Relaxed structures from a DFT study of the C54 TiSi2(001) / 3.4 N atoms per nm² / C54 TiSi2(001) junction

They can include metastable forms and reference structures, such as a clean host or a free molecule. Learned potentials proposed many of the starting structures, and made any amorphous part.

The stack (N2Si60Ti30), relaxed in r2SCAN under constraints:
92
Lattice="8.2279 0 0 -4.1139 7.1682 0 0 0 33" pbc="T T F"
Ti 2.057 1.195 6.5
Si 4.834 1.195 6.5
Si 7.508 1.195 6.5
Ti -2.057 3.584 6.5
Si 0.72 3.584 6.5
Si 3.394 3.584 6.5
Si -3.394 5.973 6.5
Si -0.72 5.973 6.5
Ti 2.057 5.973 6.5
Ti 0 0 8.63
Si 2.777 0 8.63
Si 5.451 0 8.63
Si -1.337 2.389 8.63
Si 1.337 2.389 8.63
Ti 4.114 2.389 8.63
Ti 0 4.779 8.63
Si 2.777 4.779 8.63
Si 5.451 4.779 8.63
Si 0.739 1.195 10.78
Si 3.369 1.201 10.779
Ti 6.173 1.184 10.788
Si -0.711 3.58 10.751
Ti 2.067 3.577 10.774
Si 4.84 3.581 10.785
Ti -2.071 5.991 10.758
Si 0.712 5.975 10.764
Si 3.389 5.973 10.796
Si -1.323 4.796 12.801
Si 1.305 0.011 12.936
Ti 4.122 0.032 12.9
Ti -0.023 2.364 12.895
Si 2.807 2.388 12.949
Si 5.424 2.377 12.9
Si 1.352 4.796 12.857
Ti 4.125 4.772 12.946
Si 2.775 7.14 12.959
Si 0.907 3.467 14.902
Ti -1.957 3.611 14.945
Si -0.924 6.095 14.906
Si 4.859 1.171 15.126
Si 7.479 1.151 15.104
Si 3.365 3.605 15.145
Ti 1.944 5.92 15.14
Si -3.414 5.991 15.126
Ti 2.058 1.198 15.161
N 0.004 4.788 15.586
N -2.047 3.603 16.895
Ti 0.014 0.024 17.32
Ti 4.242 2.471 17.341
Si 2.821 4.786 17.337
Si 2.821 0.071 17.377
Si 5.441 0.052 17.355
Si 1.372 2.4 17.355
Ti -0.085 4.78 17.536
Si -1.118 2.296 17.575
Si 5.279 4.924 17.579
Si 0.766 1.212 19.546
Si 3.411 1.25 19.522
Ti 2.061 3.619 19.535
Si 3.379 6.003 19.532
Ti 6.178 1.191 19.581
Si 4.834 3.595 19.625
Ti -2.019 6.027 19.586
Si 0.762 6.014 19.581
Si -0.719 3.595 19.68
Si 1.333 0.027 21.701
Ti 4.126 0.039 21.694
Si 6.931 0.021 21.702
Ti 0.029 2.4 21.723
Si 2.797 2.418 21.685
Si 5.474 2.416 21.718
Si -1.331 4.811 21.731
Si 1.346 4.81 21.696
Ti 4.119 4.814 21.707
Ti 2.072 1.223 23.851
Si 4.849 1.223 23.851
Si 7.523 1.223 23.851
Ti -2.042 3.612 23.851
Si 0.735 3.612 23.851
Si 3.409 3.612 23.851
Si -3.379 6.002 23.851
Si -0.705 6.002 23.851
Ti 2.072 6.002 23.851
Ti 0.015 0.028 25.982
Si 2.792 0.028 25.982
Si 5.466 0.028 25.982
Si -1.322 2.418 25.982
Si 1.352 2.418 25.982
Ti 4.129 2.418 25.982
Ti 0.015 4.807 25.982
Si 2.792 4.807 25.982
Si 5.466 4.807 25.982

The stack (N2Si60Ti30), relaxed in r2SCAN under constraints:
92
Lattice="8.2279 0 0 -4.1139 7.1682 0 0 0 33" pbc="T T F"
Ti 2.057 1.195 6.5
Si 4.834 1.195 6.5
Si 7.508 1.195 6.5
Ti -2.057 3.584 6.5
Si 0.72 3.584 6.5
Si 3.394 3.584 6.5
Si -3.394 5.973 6.5
Si -0.72 5.973 6.5
Ti 2.057 5.973 6.5
Ti 0 0 8.63
Si 2.777 0 8.63
Si 5.451 0 8.63
Si -1.337 2.389 8.63
Si 1.337 2.389 8.63
Ti 4.114 2.389 8.63
Ti 0 4.779 8.63
Si 2.777 4.779 8.63
Si 5.451 4.779 8.63
Si 0.706 1.204 10.762
Si 3.383 1.201 10.786
Ti 6.163 1.198 10.772
Si -0.73 3.578 10.775
Ti 2.058 3.588 10.799
Si 4.859 3.574 10.764
Ti -2.048 5.966 10.756
Si 0.726 5.967 10.795
Si 3.4 5.981 10.762
Si 1.355 0.017 12.821
Ti 4.125 0.011 12.926
Ti 0.014 2.419 12.912
Si 2.794 2.38 12.939
Si 5.415 2.39 12.92
Ti 4.092 4.741 12.863
Si -1.316 4.772 12.892
Si 2.776 7.16 12.865
Si 1.336 4.794 12.967
Si -3.2 5.831 14.814
Si 7.354 1.291 14.941
Si -0.704 5.972 15.034
Ti 1.955 1.189 15.055
Si 4.869 1.19 15.136
Si 3.354 3.596 15.122
Ti 6.171 3.574 15.092
Ti 2.163 6.025 15.127
Si 0.721 3.607 15.157
N -4.033 7.141 15.587
Si 3.004 0.123 17.07
Si 5.268 4.605 17.171
Si -1.344 2.425 17.344
Si 1.281 2.44 17.34
Ti 4.073 2.384 17.338
Ti -0.107 4.842 17.318
Si 2.766 4.779 17.358
Si 1.31 7.162 17.36
Ti -4.075 7.156 17.535
N -2.171 6.063 17.686
Si 3.366 1.232 19.523
Ti 6.167 1.195 19.502
Si -0.774 3.589 19.519
Ti 2.022 3.596 19.499
Si 4.819 3.566 19.529
Si 0.724 5.98 19.516
Si 0.732 1.25 19.594
Si 3.323 5.945 19.59
Ti -2.109 5.979 19.632
Si 1.268 0.029 21.723
Ti 4.068 0.002 21.664
Si 6.857 0.006 21.672
Ti -0.04 2.408 21.679
Si 2.75 2.402 21.668
Si 5.412 2.381 21.665
Si -1.338 4.765 21.711
Si 1.294 4.787 21.659
Ti 4.089 4.772 21.693
Ti 2.022 1.2 23.828
Si 4.799 1.2 23.828
Si 7.473 1.2 23.828
Si 0.685 3.59 23.828
Si 3.359 3.59 23.828
Ti 6.136 3.59 23.828
Si -3.429 5.979 23.828
Si -0.755 5.979 23.828
Ti 2.022 5.979 23.828
Si 2.742 0.005 25.958
Si 5.416 0.005 25.958
Ti 8.193 0.005 25.958
Si -1.372 2.395 25.958
Si 1.302 2.395 25.958
Ti 4.079 2.395 25.958
Ti -0.035 4.784 25.958
Si 2.742 4.784 25.958
Si 5.416 4.784 25.958

The stack (N2Si60Ti30), relaxed in r2SCAN under constraints:
92
Lattice="8.2279 0 0 -4.1139 7.1682 0 0 0 33" pbc="T T F"
Ti 2.057 1.195 6.5
Si 4.834 1.195 6.5
Si 7.508 1.195 6.5
Ti -2.057 3.584 6.5
Si 0.72 3.584 6.5
Si 3.394 3.584 6.5
Si -3.394 5.973 6.5
Si -0.72 5.973 6.5
Ti 2.057 5.973 6.5
Ti 0 0 8.63
Si 2.777 0 8.63
Si 5.451 0 8.63
Si -1.337 2.389 8.63
Si 1.337 2.389 8.63
Ti 4.114 2.389 8.63
Ti 0 4.779 8.63
Si 2.777 4.779 8.63
Si 5.451 4.779 8.63
Ti 2.063 3.579 10.73
Si 0.752 1.186 10.771
Si 3.391 1.179 10.784
Ti 6.183 1.192 10.775
Si -0.728 3.588 10.777
Si 4.85 3.579 10.793
Ti -2.06 5.975 10.783
Si 0.726 5.988 10.779
Si 3.378 5.972 10.782
Si 1.372 4.785 12.829
Ti 4.121 0.006 12.941
Si 6.922 0.009 12.949
Ti -0.022 2.348 12.882
Si 5.453 2.347 12.95
Si 2.773 2.386 12.863
Si -1.353 4.794 12.929
Ti 4.142 4.801 12.921
Si -2.795 7.163 12.975
Si 0.48 3.734 14.824
Si 3.604 3.424 14.922
Si 7.578 1.11 15.144
Ti 2.057 1.286 15.134
Ti 6.169 3.571 15.117
Ti 2.105 5.888 15.071
Si -0.699 5.954 15.073
Si 4.786 1.246 15.161
Si -3.413 6.025 15.185
N 2.016 3.63 15.648
Si 0.661 6.268 17.12
Si -0.719 3.299 17.23
Si 3.43 1.125 17.423
Ti 6.19 1.148 17.41
Si 0.702 1.203 17.417
Si 4.862 3.629 17.42
Ti -1.955 5.916 17.393
Si 3.485 5.907 17.405
Ti 2.039 3.591 17.585
N 0.151 4.724 17.747
Si -1.323 2.356 19.595
Ti 4.128 2.362 19.586
Si 5.465 4.723 19.592
Ti -4.071 7.134 19.573
Si 1.358 7.136 19.603
Si -1.271 7.157 19.603
Si 1.316 2.307 19.669
Ti 0.038 4.724 19.697
Si 2.881 4.793 19.665
Si 4.889 1.172 21.747
Si -3.344 5.942 21.748
Ti 2.1 1.151 21.772
Si 7.535 1.154 21.754
Si 0.791 3.534 21.81
Si 3.42 3.546 21.762
Ti -2.014 3.554 21.771
Ti 2.089 5.946 21.785
Si -0.719 5.955 21.797
Ti 0.043 2.354 23.921
Si 2.82 2.354 23.921
Si 5.494 2.354 23.921
Si -1.294 4.744 23.921
Si 1.38 4.744 23.921
Ti 4.157 4.744 23.921
Si -2.734 7.133 23.921
Ti 0.043 7.133 23.921
Si 2.82 7.133 23.921
Si 0.763 1.16 26.051
Si 3.437 1.16 26.051
Ti 6.214 1.16 26.051
Si -0.677 3.549 26.051
Ti 2.1 3.549 26.051
Si 4.877 3.549 26.051
Ti -2.014 5.938 26.051
Si 0.763 5.938 26.051
Si 3.437 5.938 26.051

The stack (N2Si60Ti30), relaxed in r2SCAN under constraints:
92
Lattice="8.2279 0 0 -4.1139 7.1682 0 0 0 33" pbc="T T F"
Ti 2.057 1.195 6.5
Si 4.834 1.195 6.5
Si 7.508 1.195 6.5
Ti -2.057 3.584 6.5
Si 0.72 3.584 6.5
Si 3.394 3.584 6.5
Si -3.394 5.973 6.5
Si -0.72 5.973 6.5
Ti 2.057 5.973 6.5
Ti 0 0 8.63
Si 2.777 0 8.63
Si 5.451 0 8.63
Si -1.337 2.389 8.63
Si 1.337 2.389 8.63
Ti 4.114 2.389 8.63
Ti 0 4.779 8.63
Si 2.777 4.779 8.63
Si 5.451 4.779 8.63
Si 0.74 1.186 10.768
Si 3.375 1.203 10.768
Ti 6.171 1.195 10.813
Si -0.714 3.583 10.765
Ti 2.061 3.587 10.755
Si 4.838 3.583 10.804
Ti -2.061 5.971 10.755
Si 0.714 5.975 10.765
Si 3.39 5.974 10.804
Si -1.341 4.762 12.849
Si 1.341 4.796 12.849
Ti 4.122 0.035 12.882
Ti -0.008 2.354 12.882
Si 2.81 2.415 12.877
Si -2.81 7.143 12.878
Si 5.443 2.407 12.98
Ti 4.114 4.779 12.979
Si 2.785 7.15 12.98
Si 0.91 3.474 14.878
Si -0.909 6.083 14.88
Ti 2.057 1.195 14.999
Si 4.877 1.192 15.138
Si 7.466 1.197 15.137
Ti -1.963 3.628 15.139
Ti 1.964 5.929 15.139
Si 3.361 3.613 15.17
Si -3.361 5.944 15.17
N 0 4.778 15.574
N 2.057 1.195 16.935
Si 5.418 0.029 17.338
Si -1.304 2.36 17.338
Ti 0.093 0.044 17.37
Ti 4.021 2.345 17.37
Si 2.82 4.776 17.371
Si 5.408 4.781 17.371
Ti 0 4.778 17.51
Si 1.147 2.499 17.63
Si -1.147 7.058 17.629
Ti 6.171 1.195 19.53
Si 4.843 3.566 19.528
Si 3.386 5.991 19.528
Si -0.753 3.559 19.631
Ti 2.065 3.619 19.627
Ti -2.065 5.938 19.626
Si 0.753 5.999 19.631
Si 0.716 1.177 19.659
Si 3.398 1.211 19.659
Si 6.895 -0.001 21.704
Si 2.771 2.391 21.744
Si 5.446 2.39 21.704
Si -1.318 4.77 21.74
Si 1.317 4.788 21.74
Ti 4.114 4.779 21.696
Si -2.771 7.167 21.744
Ti 4.118 0.003 21.754
Ti -0.004 2.387 21.754
Ti 2.057 1.195 23.878
Si 4.834 1.195 23.878
Si 7.508 1.195 23.878
Ti -2.057 3.584 23.878
Si 0.72 3.584 23.878
Si 3.394 3.584 23.878
Si -3.394 5.973 23.878
Si -0.72 5.973 23.878
Ti 2.057 5.973 23.878
Ti 0 0 26.008
Si 2.777 0 26.008
Si 5.451 0 26.008
Si -1.337 2.389 26.008
Si 1.337 2.389 26.008
Ti 4.114 2.389 26.008
Ti 0 4.779 26.008
Si 2.777 4.779 26.008
Si 5.451 4.779 26.008

The stack (N2Si60Ti30), relaxed in r2SCAN under constraints:
92
Lattice="8.2279 0 0 -4.1139 7.1682 0 0 0 33" pbc="T T F"
Ti 2.057 1.195 6.5
Si 4.834 1.195 6.5
Si 7.508 1.195 6.5
Ti -2.057 3.584 6.5
Si 0.72 3.584 6.5
Si 3.394 3.584 6.5
Si -3.394 5.973 6.5
Si -0.72 5.973 6.5
Ti 2.057 5.973 6.5
Ti 0 0 8.63
Si 2.777 0 8.63
Si 5.451 0 8.63
Si -1.337 2.389 8.63
Si 1.337 2.389 8.63
Ti 4.114 2.389 8.63
Ti 0 4.779 8.63
Si 2.777 4.779 8.63
Si 5.451 4.779 8.63
Ti 2.053 3.595 10.727
Si 0.742 1.194 10.768
Si 3.393 1.183 10.776
Ti 6.178 1.197 10.792
Si -0.74 3.594 10.793
Si 4.85 3.575 10.79
Ti -2.06 5.966 10.777
Si 0.724 5.993 10.79
Si 3.374 5.976 10.777
Si 2.781 2.42 12.811
Ti -0.01 2.367 12.908
Si 1.338 4.79 12.859
Ti 4.139 4.808 12.916
Si -2.81 7.141 12.908
Ti 4.101 0.011 12.954
Si 6.891 0.001 12.977
Si 5.481 2.369 12.969
Si -1.335 4.821 12.977
Si 3.64 3.411 14.904
Si 0.498 3.753 14.907
Ti 2.048 1.262 14.977
Si 7.518 1.121 15.124
Si 4.839 1.229 15.147
Ti -2.05 3.6 15.184
Si -0.637 5.922 15.179
Ti 2.07 5.864 15.155
Si -3.456 6.031 15.153
N 2.074 3.63 15.657
N 2.068 1.208 16.917
Ti 6.19 1.237 17.391
Si -0.699 3.608 17.429
Si 3.483 5.975 17.422
Ti -2.044 6.142 17.419
Si 0.664 6.084 17.396
Si 4.85 3.716 17.451
Ti 2.093 3.574 17.598
Si 3.643 1.083 17.669
Si 0.501 1.425 17.669
Si 5.474 0.017 19.598
Si -1.341 2.469 19.606
Si -2.751 4.837 19.597
Ti 0.039 4.827 19.62
Ti 0.001 0.029 19.658
Si 2.801 0.047 19.716
Ti 4.15 2.471 19.667
Si 2.835 4.864 19.666
Si 1.358 2.417 19.764
Ti 2.086 1.242 21.848
Si 4.88 1.243 21.781
Si -0.711 1.262 21.785
Ti -2.038 3.64 21.783
Si 3.397 3.643 21.807
Si 0.746 3.654 21.798
Si -3.349 6.029 21.798
Si -0.699 6.012 21.786
Ti 2.086 6.039 21.797
Si 1.363 0.058 23.944
Ti 4.14 0.058 23.944
Si 6.917 0.058 23.944
Ti 0.026 2.447 23.944
Si 2.803 2.447 23.944
Si 5.477 2.447 23.944
Si -1.311 4.837 23.944
Si 1.363 4.837 23.944
Ti 4.14 4.837 23.944
Si 0.746 1.253 26.075
Si 3.42 1.253 26.075
Ti 6.197 1.253 26.075
Si -0.694 3.642 26.075
Ti 2.083 3.642 26.075
Si 4.86 3.642 26.075
Ti -2.031 6.031 26.075
Si 0.746 6.031 26.075
Si 3.42 6.031 26.075

The stack (N2Si60Ti30), relaxed in r2SCAN under constraints:
92
Lattice="8.2279 0 0 -4.1139 7.1682 0 0 0 33" pbc="T T F"
Ti 2.057 1.195 6.5
Si 4.834 1.195 6.5
Si 7.508 1.195 6.5
Ti -2.057 3.584 6.5
Si 0.72 3.584 6.5
Si 3.394 3.584 6.5
Si -3.394 5.973 6.5
Si -0.72 5.973 6.5
Ti 2.057 5.973 6.5
Ti 0 0 8.63
Si 2.777 0 8.63
Si 5.451 0 8.63
Si -1.337 2.389 8.63
Si 1.337 2.389 8.63
Ti 4.114 2.389 8.63
Ti 0 4.779 8.63
Si 2.777 4.779 8.63
Si 5.451 4.779 8.63
Si 3.361 1.214 10.741
Si 0.734 5.96 10.729
Si 0.734 1.179 10.79
Ti 6.165 1.195 10.806
Si -0.717 3.594 10.776
Ti 2.067 3.577 10.778
Si 4.833 3.591 10.804
Ti -2.06 5.98 10.782
Si 3.388 5.978 10.812
Si 1.302 4.774 12.837
Ti -0.007 7.164 12.83
Ti -0.003 2.361 12.891
Si 2.825 2.4 12.918
Si 5.446 2.443 12.948
Si -1.352 4.77 12.892
Ti 4.104 4.787 12.975
Si -2.822 7.162 12.958
Si 2.809 7.162 12.969
N 4.168 0.081 14.758
Si 0.978 3.414 14.872
Si 7.514 1.205 15.135
Ti -1.975 3.616 15.141
Si -3.436 5.997 15.148
Ti 2.128 1.199 15.171
Si 3.403 3.613 15.201
Ti 1.879 5.987 15.162
Si -1.017 5.991 15.282
Si 5.079 1.377 15.434
N 0.09 4.692 15.58
Ti 0.003 0.016 17.354
Si 2.776 0.038 17.446
Si -1.28 2.406 17.402
Si 1.334 2.355 17.375
Ti 4.122 2.444 17.432
Si 2.822 4.817 17.353
Si 5.419 4.818 17.359
Si 5.432 0.039 17.484
Ti -0.008 4.82 17.518
Si 0.72 1.216 19.529
Ti 6.182 1.237 19.546
Ti 2.051 3.618 19.508
Si 4.851 3.624 19.542
Ti -2.058 5.996 19.547
Si 3.392 6.006 19.519
Si 3.405 1.228 19.566
Si -0.748 3.596 19.603
Si 0.733 6.024 19.61
Si 1.332 0.031 21.672
Ti 4.113 0.037 21.699
Si 6.906 0.025 21.672
Ti 0.008 2.41 21.693
Si 2.782 2.428 21.668
Si 5.443 2.427 21.682
Si -1.322 4.81 21.689
Si 1.338 4.799 21.682
Ti 4.115 4.814 21.673
Ti 2.061 1.225 23.826
Si 4.838 1.225 23.826
Si 7.512 1.225 23.826
Ti -2.053 3.614 23.826
Si 0.724 3.614 23.826
Si 3.398 3.614 23.826
Si -3.39 6.004 23.826
Si -0.716 6.004 23.826
Ti 2.061 6.004 23.826
Ti 0.004 0.03 25.956
Si 2.781 0.03 25.956
Si 5.455 0.03 25.956
Si -1.333 2.42 25.956
Si 1.341 2.42 25.956
Ti 4.118 2.42 25.956
Ti 0.004 4.809 25.956
Si 2.781 4.809 25.956
Si 5.455 4.809 25.956

The stack (N2Si60Ti30), relaxed in r2SCAN under constraints:
92
Lattice="8.2279 0 0 -4.1139 7.1682 0 0 0 33" pbc="T T F"
Ti 2.057 1.195 6.5
Si 4.834 1.195 6.5
Si 7.508 1.195 6.5
Ti -2.057 3.584 6.5
Si 0.72 3.584 6.5
Si 3.394 3.584 6.5
Si -3.394 5.973 6.5
Si -0.72 5.973 6.5
Ti 2.057 5.973 6.5
Ti 0 0 8.63
Si 2.777 0 8.63
Si 5.451 0 8.63
Si -1.337 2.389 8.63
Si 1.337 2.389 8.63
Ti 4.114 2.389 8.63
Ti 0 4.779 8.63
Si 2.777 4.779 8.63
Si 5.451 4.779 8.63
Ti 2.058 3.584 10.733
Si 0.748 1.189 10.779
Si 3.396 1.175 10.794
Ti 6.184 1.187 10.781
Si -0.731 3.597 10.778
Si 4.847 3.57 10.778
Ti -2.068 5.981 10.781
Si 0.72 5.993 10.793
Si 3.368 5.979 10.779
Si 5.442 2.341 12.912
Ti -0.038 2.355 12.894
Si 2.724 2.367 12.85
Si -1.326 4.827 12.912
Si 1.391 4.801 12.85
Ti 4.153 4.813 12.894
Ti 4.114 0 12.997
Si 6.916 0.003 12.982
Si -2.801 7.165 12.982
Si 3.605 3.406 14.837
Si 0.511 3.762 14.838
Ti -2.056 3.584 15.038
Si 7.563 1.099 15.169
Si 4.763 1.242 15.202
Ti 2.04 1.294 15.167
Si -0.647 5.926 15.202
Ti 2.077 5.874 15.167
Si -3.447 6.067 15.169
N 2.058 3.584 15.646
N -2.055 3.584 16.973
Si 3.449 1.1 17.45
Si 0.649 1.242 17.416
Si 3.468 5.925 17.417
Si 0.668 6.068 17.45
Ti 6.154 1.294 17.451
Ti -2.037 5.874 17.451
Ti 2.058 3.583 17.581
Si -0.509 3.405 17.782
Si 4.626 3.761 17.781
Si 2.803 0.002 19.636
Ti -4.112 7.167 19.622
Si 1.314 7.165 19.637
Si 1.329 2.341 19.707
Ti 4.078 2.355 19.725
Ti 0.04 4.812 19.725
Si 2.789 4.826 19.707
Si 6.839 2.366 19.769
Si -2.722 4.801 19.769
Ti 2.07 1.187 21.838
Si 4.862 1.189 21.84
Si 7.51 1.175 21.826
Si 0.733 3.57 21.841
Si 3.383 3.597 21.841
Si -3.394 5.993 21.825
Si -0.746 5.979 21.84
Ti 2.046 5.981 21.838
Ti -2.056 3.584 21.886
Si 1.339 0 23.989
Ti 4.116 0 23.989
Si 6.893 0 23.989
Ti 0.002 2.389 23.989
Si 2.779 2.389 23.989
Si 5.453 2.389 23.989
Si -1.335 4.778 23.989
Si 1.339 4.778 23.989
Ti 4.116 4.778 23.989
Si 0.722 1.194 26.119
Si 3.396 1.194 26.119
Ti 6.173 1.194 26.119
Si -0.718 3.584 26.119
Ti 2.059 3.584 26.119
Si 4.836 3.584 26.119
Ti -2.055 5.973 26.119
Si 0.722 5.973 26.119
Si 3.396 5.973 26.119

The stack (N2Si60Ti30), relaxed in r2SCAN under constraints:
92
Lattice="8.2279 0 0 -4.1139 7.1682 0 0 0 33" pbc="T T F"
Ti 2.057 1.195 6.5
Si 4.834 1.195 6.5
Si 7.508 1.195 6.5
Ti -2.057 3.584 6.5
Si 0.72 3.584 6.5
Si 3.394 3.584 6.5
Si -3.394 5.973 6.5
Si -0.72 5.973 6.5
Ti 2.057 5.973 6.5
Ti 0 0 8.63
Si 2.777 0 8.63
Si 5.451 0 8.63
Si -1.337 2.389 8.63
Si 1.337 2.389 8.63
Ti 4.114 2.389 8.63
Ti 0 4.779 8.63
Si 2.777 4.779 8.63
Si 5.451 4.779 8.63
Si 0.744 1.193 10.787
Si 3.38 1.194 10.783
Ti 6.176 1.188 10.758
Si -0.73 3.575 10.77
Ti 2.057 3.579 10.774
Si 4.843 3.591 10.783
Ti -2.061 5.98 10.763
Si 0.734 5.972 10.78
Si 3.379 5.966 10.793
Ti 4.117 0.009 12.928
Si 6.908 0.027 12.92
Ti -0.008 2.38 12.924
Si 2.764 2.396 12.946
Si 5.425 2.352 12.876
Si -1.33 4.795 12.864
Si 1.348 4.76 12.918
Si -2.792 7.149 12.945
Ti 4.118 4.777 12.955
Si 0.709 3.612 15.031
Ti 6.17 3.581 14.99
Si -0.686 5.921 15.003
Ti 2.074 5.991 15.036
Si 7.566 1.111 15.117
Ti 2.039 1.188 15.114
Si 4.761 1.265 15.069
Si 3.385 3.509 15.112
Si -3.454 6.065 15.131
N 6.086 3.583 16.918
Si 0.65 6.328 17.029
Si 0.654 1.203 17.317
Ti 1.973 3.629 17.344
Si 3.395 5.937 17.328
Si 3.363 1.172 17.389
Ti 6.113 1.244 17.389
Ti -2.004 5.819 17.371
Si -0.552 3.28 17.569
Si 4.518 3.753 17.639
N 0.059 4.896 17.767
Si 2.766 0.005 19.568
Si 5.388 0.03 19.592
Ti 8.19 0.008 19.557
Si 1.269 2.334 19.55
Ti 4.032 2.372 19.632
Si 2.768 4.815 19.593
Si 6.847 2.37 19.677
Ti -0.055 4.766 19.717
Si 5.385 4.774 19.692
Ti 2.022 1.192 21.742
Si 4.783 5.991 21.748
Si 4.811 1.195 21.758
Si 7.46 1.167 21.755
Si 0.704 3.55 21.789
Si 3.331 3.594 21.75
Ti 6.129 3.581 21.811
Si -0.802 5.993 21.805
Ti 1.994 5.97 21.761
Ti -0.048 2.388 23.917
Si 2.729 2.388 23.917
Si 5.403 2.388 23.917
Si -1.385 4.778 23.917
Si 1.289 4.778 23.917
Ti 4.066 4.778 23.917
Si -2.824 7.167 23.917
Ti -0.048 7.167 23.917
Si 2.729 7.167 23.917
Si 0.672 1.194 26.047
Si 3.346 1.194 26.047
Ti 6.123 1.194 26.047
Si -0.768 3.583 26.047
Ti 2.009 3.583 26.047
Si 4.786 3.583 26.047
Ti -2.105 5.973 26.047
Si 0.672 5.973 26.047
Si 3.346 5.973 26.047

The stack (N2Si60Ti30), relaxed in r2SCAN under constraints:
92
Lattice="8.2279 0 0 -4.1139 7.1682 0 0 0 33" pbc="T T F"
Ti 2.057 1.195 6.5
Si 4.834 1.195 6.5
Si 7.508 1.195 6.5
Ti -2.057 3.584 6.5
Si 0.72 3.584 6.5
Si 3.394 3.584 6.5
Si -3.394 5.973 6.5
Si -0.72 5.973 6.5
Ti 2.057 5.973 6.5
Ti 0 0 8.63
Si 2.777 0 8.63
Si 5.451 0 8.63
Si -1.337 2.389 8.63
Si 1.337 2.389 8.63
Ti 4.114 2.389 8.63
Ti 0 4.779 8.63
Si 2.777 4.779 8.63
Si 5.451 4.779 8.63
Si 0.731 1.202 10.795
Si 3.381 1.186 10.777
Ti 6.167 1.196 10.764
Si -0.727 3.573 10.795
Ti 2.065 3.579 10.764
Si 4.851 3.589 10.777
Ti -2.055 5.972 10.766
Si 0.74 5.969 10.774
Si 3.378 5.974 10.774
Si 6.923 0.034 12.895
Si 2.782 2.384 12.908
Si 5.449 2.389 12.908
Si 1.309 4.739 12.894
Si -1.34 4.798 12.922
Ti 4.106 4.784 12.916
Si -2.771 7.143 12.922
Ti 0.011 7.157 12.915
Ti 0.002 2.387 12.982
Si 4.828 1.255 15.018
Si 3.408 3.514 15.019
Ti 2.06 5.969 15.009
Si 7.574 1.131 15.144
Ti 2.034 1.187 15.058
Ti -2.026 3.581 15.058
Si 0.661 3.638 15.144
Si -0.705 5.9 15.069
Si -3.4 6.038 15.07
N 2.062 5.966 16.933
Si 3.484 0.93 17.034
Si 4.754 3.832 17.034
Ti 6.105 1.148 17.396
Si 0.707 1.244 17.375
Si -0.697 3.519 17.375
Ti 2.133 3.615 17.396
Ti -2.052 5.966 17.393
Si 3.609 5.776 17.717
Si 0.516 6.156 17.718
N 4.119 2.381 17.784
Si -1.272 2.39 19.597
Si 1.286 2.368 19.598
Si -2.739 4.79 19.64
Si -1.361 7.136 19.64
Ti 0.026 0.015 19.66
Si 5.473 0.006 19.731
Ti 4.122 2.379 19.703
Ti -0.01 4.744 19.66
Si 2.771 4.753 19.731
Ti 2.062 1.19 21.794
Si 4.87 1.181 21.838
Si 7.5 1.191 21.793
Ti -2.045 3.567 21.794
Si 0.745 3.567 21.793
Si 3.375 3.576 21.838
Si -3.374 5.96 21.789
Si -0.723 5.965 21.79
Ti 2.065 5.962 21.834
Ti 0.011 2.376 23.954
Si 2.788 2.376 23.954
Si 5.462 2.376 23.954
Si -1.326 4.766 23.954
Si 1.348 4.766 23.954
Ti 4.125 4.766 23.954
Si -2.766 7.155 23.954
Ti 0.011 7.155 23.954
Si 2.788 7.155 23.954
Si 0.731 1.182 26.084
Si 3.405 1.182 26.084
Ti 6.182 1.182 26.084
Si -0.709 3.571 26.084
Ti 2.068 3.571 26.084
Si 4.845 3.571 26.084
Ti -2.046 5.96 26.084
Si 0.731 5.96 26.084
Si 3.405 5.96 26.084

The stack (N2Si60Ti30), relaxed in r2SCAN under constraints:
92
Lattice="8.2279 0 0 -4.1139 7.1682 0 0 0 33" pbc="T T F"
Ti 2.057 1.195 6.5
Si 4.834 1.195 6.5
Si 7.508 1.195 6.5
Ti -2.057 3.584 6.5
Si 0.72 3.584 6.5
Si 3.394 3.584 6.5
Si -3.394 5.973 6.5
Si -0.72 5.973 6.5
Ti 2.057 5.973 6.5
Ti 0 0 8.63
Si 2.777 0 8.63
Si 5.451 0 8.63
Si -1.337 2.389 8.63
Si 1.337 2.389 8.63
Ti 4.114 2.389 8.63
Ti 0 4.779 8.63
Si 2.777 4.779 8.63
Si 5.451 4.779 8.63
Ti 2.062 3.586 10.748
Ti -2.065 5.973 10.748
Si 0.726 1.207 10.774
Si 3.385 1.183 10.774
Ti 6.169 1.195 10.794
Si -0.727 3.58 10.789
Si 4.86 3.57 10.776
Si 0.725 5.978 10.789
Si 3.366 5.99 10.777
Si 1.351 0.015 12.874
Ti 4.132 0.025 12.928
Ti -0.024 2.364 12.928
Si 2.757 2.374 12.873
Si -1.344 4.789 12.887
Si 1.34 4.768 12.888
Ti 4.112 4.779 12.86
Si 6.883 0.022 12.992
Si 5.454 2.368 12.992
Si 3.628 3.388 14.887
Si 4.599 6.167 14.89
Si 0.499 3.674 14.955
Si -0.5 5.881 14.954
Ti 2.056 1.193 15.146
Si -0.662 1.16 15.245
Si 4.774 1.226 15.245
Ti -2.068 3.658 15.204
Ti 2.067 5.896 15.204
N 2.089 3.637 15.688
N -2.09 5.913 15.687
Si 3.473 1.099 17.474
Ti 6.171 1.191 17.452
Si 0.641 1.282 17.474
Si -0.68 3.466 17.496
Si 4.842 3.615 17.529
Si 3.386 5.935 17.528
Si 0.68 6.084 17.496
Ti 2.045 3.579 17.6
Ti -2.044 5.971 17.6
Si -1.343 2.392 19.642
Ti 4.101 2.384 19.636
Ti -4.096 7.163 19.636
Si 1.348 7.156 19.641
Si 2.811 0.033 19.711
Si 1.308 2.346 19.711
Si 5.446 4.737 19.699
Ti 0.003 4.774 19.65
Si 2.788 4.81 19.699
Ti 2.062 1.191 21.838
Si 4.856 1.193 21.801
Si 7.497 1.188 21.801
Ti -2.047 3.571 21.819
Si 0.741 3.585 21.812
Si 3.384 3.576 21.814
Si -3.373 5.973 21.814
Si -0.73 5.964 21.812
Ti 2.058 5.978 21.819
Ti 0.009 2.383 23.961
Si 2.786 2.383 23.961
Si 5.46 2.383 23.961
Si -1.328 4.773 23.961
Si 1.346 4.773 23.961
Ti 4.123 4.773 23.961
Si -2.768 7.162 23.961
Ti 0.009 7.162 23.961
Si 2.786 7.162 23.961
Si 0.729 1.189 26.092
Si 3.403 1.189 26.092
Ti 6.18 1.189 26.092
Si -0.711 3.578 26.092
Ti 2.066 3.578 26.092
Si 4.843 3.578 26.092
Ti -2.048 5.967 26.092
Si 0.729 5.967 26.092
Si 3.403 5.967 26.092
